Relaxed crystal structures

NbNi9Sn2 (P4/mmm), relaxed in r2SCAN:
{"group": "P4/mmm", "cell": {"a": 3.679, "c": 10.972}, "sites": [["Nb", "1a", 0, 0, 0], ["Ni", "1c", 0.5, 0.5, 0], ["Ni", "2e", 0, 0.5, 0.5], ["Ni", "2h", 0.5, 0.5, 0.3305], ["Ni", "4i", 0, 0.5, 0.1601], ["Sn", "2g", 0, 0, 0.3329]]}
